Relaxed structures: I4/mmm Rb2HgO2(110) on P42/mnm SnO2(101)

2 cells of Rb2HgO2(110) on 3 of SnO2(101), with [1-10] along [10-1]; the film is strained by −0.1% and −0.8% in the plane and −0.3% along its normal. The learned potential PET-MAD placed the film on the substrate, for up to three pairs of terminations. DFT then relaxed up to 6 Å on each side of the interface, with the rest of the substrate held and the rest of the film rigid, and the same atoms of each slab alone.

The interface (14 Hg, 112 O, 28 Rb and 42 Sn atoms), relaxed in r2SCAN+rVV10:
196
Lattice="0 5.7317 0 -14.2559 0 0 0 0 50.4" pbc="T T F"
O -13.379 0.989 6.838
O -8.627 0.989 6.838
O -3.876 0.989 6.838
O -12.761 3.851 6.836
O -8.009 3.851 6.836
O -3.257 3.851 6.836
Sn -12.061 2.227 7.71
Sn -7.309 2.227 7.71
Sn -2.557 2.227 7.71
Sn -14.074 5.092 7.71
Sn -9.322 5.092 7.71
Sn -4.57 5.092 7.71
O -10.97 0.513 8.408
O -6.218 0.513 8.408
O -1.466 0.513 8.408
O -10.415 3.379 8.411
O -5.663 3.379 8.411
O -0.911 3.379 8.411
O -12.801 2.027 9.591
O -8.049 2.027 9.591
O -3.297 2.027 9.591
O -13.335 4.892 9.592
O -8.584 4.892 9.592
O -3.832 4.892 9.592
Sn -11.848 0.357 10.317
Sn -7.097 0.357 10.317
Sn -2.345 0.357 10.317
Sn -9.536 3.222 10.318
Sn -4.784 3.222 10.318
Sn -0.032 3.222 10.318
O -10.431 1.568 11.138
O -5.679 1.568 11.138
O -0.927 1.568 11.138
O -10.956 4.433 11.136
O -6.204 4.433 11.136
O -1.452 4.433 11.136
O -12.803 0.232 12.165
O -8.052 0.232 12.165
O -3.299 0.232 12.165
O -13.332 3.098 12.165
O -8.58 3.098 12.165
O -3.828 3.098 12.165
Sn -9.504 1.436 12.978
Sn -4.752 1.436 12.978
Sn 0 1.436 12.978
Sn -11.88 4.302 12.978
Sn -7.128 4.302 12.978
Sn -2.376 4.302 12.978
O -10.956 2.64 13.79
O -6.204 2.64 13.79
O -1.452 2.64 13.79
O -10.427 5.506 13.79
O -5.676 5.506 13.79
O -0.923 5.506 13.79
O -13.332 1.306 14.822
O -8.58 1.306 14.822
O -3.828 1.306 14.822
O -12.803 4.172 14.822
O -8.052 4.172 14.822
O -3.299 4.172 14.822
Sn -11.88 2.51 15.635
Sn -7.128 2.51 15.635
Sn -2.376 2.51 15.635
Sn -9.504 5.376 15.635
Sn -4.752 5.376 15.635
Sn 0 5.376 15.635
O -10.956 0.848 16.447
O -6.204 0.848 16.447
O -1.452 0.848 16.447
O -10.427 3.714 16.447
O -5.676 3.714 16.447
O -0.923 3.714 16.447
O -12.803 2.38 17.48
O -8.052 2.38 17.48
O -3.299 2.38 17.48
O -13.332 5.246 17.48
O -8.58 5.246 17.48
O -3.828 5.246 17.48
Sn -11.88 0.718 18.292
Sn -7.128 0.718 18.292
Sn -2.376 0.718 18.292
Sn -9.504 3.584 18.292
Sn -4.752 3.584 18.292
Sn 0 3.584 18.292
O -10.427 1.922 19.104
O -5.676 1.922 19.104
O -0.923 1.922 19.104
O -10.956 4.788 19.104
O -6.204 4.788 19.104
O -1.452 4.788 19.104
O -12.82 0.547 20.143
O -8.027 0.594 20.146
O -3.302 0.631 20.132
O -13.315 3.413 20.143
O -8.578 3.497 20.132
O -3.852 3.46 20.146
Sn -9.463 1.847 20.918
Sn -2.416 4.713 20.918
Sn -14.219 1.751 20.958
Sn -4.801 1.784 20.969
Sn -11.917 4.617 20.959
Sn -7.077 4.65 20.969
O -10.457 0.156 21.57
O -1.422 3.023 21.571
O -5.63 0.09 21.762
O -0.919 0.139 21.785
O -10.961 3.004 21.784
O -6.248 2.956 21.762
O -8.534 1.621 22.758
O -3.858 1.634 22.822
O -8.02 4.5 22.821
O -3.346 4.487 22.756
O -13.347 1.672 22.952
O -12.788 4.538 22.953
Sn -2.303 2.789 23.32
Sn -9.576 5.653 23.319
Sn -11.776 2.824 23.715
Sn -7.086 2.765 23.702
Sn -4.792 5.629 23.702
Sn -0.102 5.694 23.716
O -10.73 1.189 24.297
O -1.553 1.301 24.335
O -1.149 4.059 24.298
O -10.325 4.163 24.333
O -6.123 1.184 24.417
O -5.755 4.049 24.42
O -7.841 2.719 25.769
O -4.035 5.574 25.77
O -11.906 2.794 25.93
O -14.225 5.67 25.93
Hg -9.829 2.675 26.051
Hg -2.047 5.545 26.053
Rb -4.531 2.607 26.229
Rb -7.348 5.491 26.229
Rb -0.193 2.714 26.386
Rb -11.682 5.563 26.386
Rb -7.155 2.749 28.99
Rb -4.701 5.519 28.984
O -4.373 2.633 29.117
Rb -11.894 2.666 29.057
Rb -14.219 5.635 29.061
O -7.482 5.644 29.115
Hg -2.406 2.716 29.193
O -0.442 2.804 29.218
O -11.414 5.503 29.217
Hg -9.449 5.577 29.192
O -0.415 0.122 31.958
O -11.44 2.429 31.964
Rb -4.768 2.599 31.962
Hg -9.492 2.715 31.963
Rb -14.215 2.817 31.962
O -7.543 2.987 31.958
O -4.312 5.295 31.964
Rb -11.896 5.464 31.962
Hg -2.364 5.58 31.963
Rb -7.087 5.683 31.962
O -7.543 0.122 34.839
O -4.312 2.429 34.845
Rb -11.896 2.599 34.842
Hg -2.364 2.715 34.843
Rb -7.087 2.817 34.843
O -0.415 2.987 34.839
O -11.44 5.295 34.845
Rb -4.768 5.464 34.842
Hg -9.492 5.58 34.843
Rb -14.215 5.683 34.843
O -0.415 0.122 37.719
O -11.44 2.429 37.726
Rb -4.768 2.599 37.723
Hg -9.492 2.715 37.724
Rb -14.215 2.817 37.724
O -7.543 2.987 37.719
O -4.312 5.295 37.726
Rb -11.896 5.464 37.723
Hg -2.364 5.58 37.724
Rb -7.087 5.683 37.724
Rb -11.89 2.662 40.598
Rb -7.099 2.768 40.598
Rb -4.763 5.528 40.598
Rb -14.227 5.634 40.598
O -4.336 2.643 40.66
Hg -2.367 2.718 40.652
O -0.399 2.787 40.657
O -11.464 5.508 40.66
Hg -9.495 5.584 40.652
O -7.527 5.653 40.657
O -7.535 2.744 43.45
O -0.406 5.61 43.45
Rb -14.199 2.737 43.531
O -11.469 2.687 43.456
Hg -9.5 2.718 43.469
Rb -4.798 2.697 43.533
Rb -11.926 5.563 43.533
Rb -7.071 5.603 43.531
O -4.341 5.553 43.456
Hg -2.372 5.584 43.469

The strained slab of I4/mmm Rb2HgO2(110) alone (14 Hg, 28 O and 28 Rb atoms), relaxed in r2SCAN+rVV10:
70
Lattice="0 5.7317 0 -14.2559 0 0 0 0 30.72" pbc="T T F"
Rb -14.188 2.728 6.67
O -11.458 2.68 6.75
Hg -9.49 2.714 6.734
Rb -4.786 2.695 6.67
Rb -11.914 5.56 6.671
Rb -7.059 5.595 6.675
Hg -2.363 5.579 6.737
O -7.523 2.739 6.752
O -4.329 5.548 6.751
O -0.396 5.602 6.751
O -4.325 2.639 9.542
Hg -2.357 2.713 9.547
O -0.389 2.781 9.54
O -11.452 5.504 9.542
Hg -9.484 5.579 9.548
O -7.516 5.647 9.543
Rb -11.879 2.661 9.606
Rb -7.09 2.758 9.602
Rb -4.75 5.527 9.605
Rb -14.219 5.624 9.603
O -0.407 0.115 12.475
O -11.432 2.422 12.482
Rb -4.76 2.592 12.479
Hg -9.484 2.708 12.48
Rb -14.207 2.811 12.479
O -7.535 2.981 12.475
O -4.304 5.288 12.482
Rb -11.888 5.458 12.479
Hg -2.356 5.574 12.48
Rb -7.079 5.677 12.479
O -7.535 0.115 15.356
O -4.304 2.422 15.362
Rb -11.888 2.592 15.36
Hg -2.356 2.708 15.361
Rb -7.079 2.811 15.36
O -0.407 2.981 15.356
O -11.432 5.288 15.362
Rb -4.76 5.458 15.36
Hg -9.484 5.574 15.361
Rb -14.207 5.677 15.36
O -0.407 0.115 18.237
O -11.432 2.422 18.243
Rb -4.76 2.592 18.24
Hg -9.484 2.708 18.241
Rb -14.207 2.811 18.241
O -7.535 2.981 18.237
O -4.304 5.288 18.243
Rb -11.888 5.458 18.24
Hg -2.356 5.574 18.241
Rb -7.079 5.677 18.241
Rb -11.883 2.656 21.115
Rb -7.091 2.762 21.115
Rb -4.754 5.522 21.115
Rb -14.219 5.628 21.115
O -4.328 2.636 21.177
Hg -2.359 2.712 21.169
O -0.391 2.781 21.174
O -11.456 5.502 21.177
Hg -9.487 5.578 21.169
O -7.519 5.647 21.174
Rb -14.191 2.731 24.049
O -11.461 2.681 23.973
Hg -9.492 2.712 23.987
O -7.526 2.738 23.967
Rb -4.79 2.691 24.05
O -4.333 5.547 23.973
Rb -11.918 5.556 24.05
Rb -7.063 5.597 24.049
Hg -2.364 5.578 23.987
O -0.398 5.603 23.967
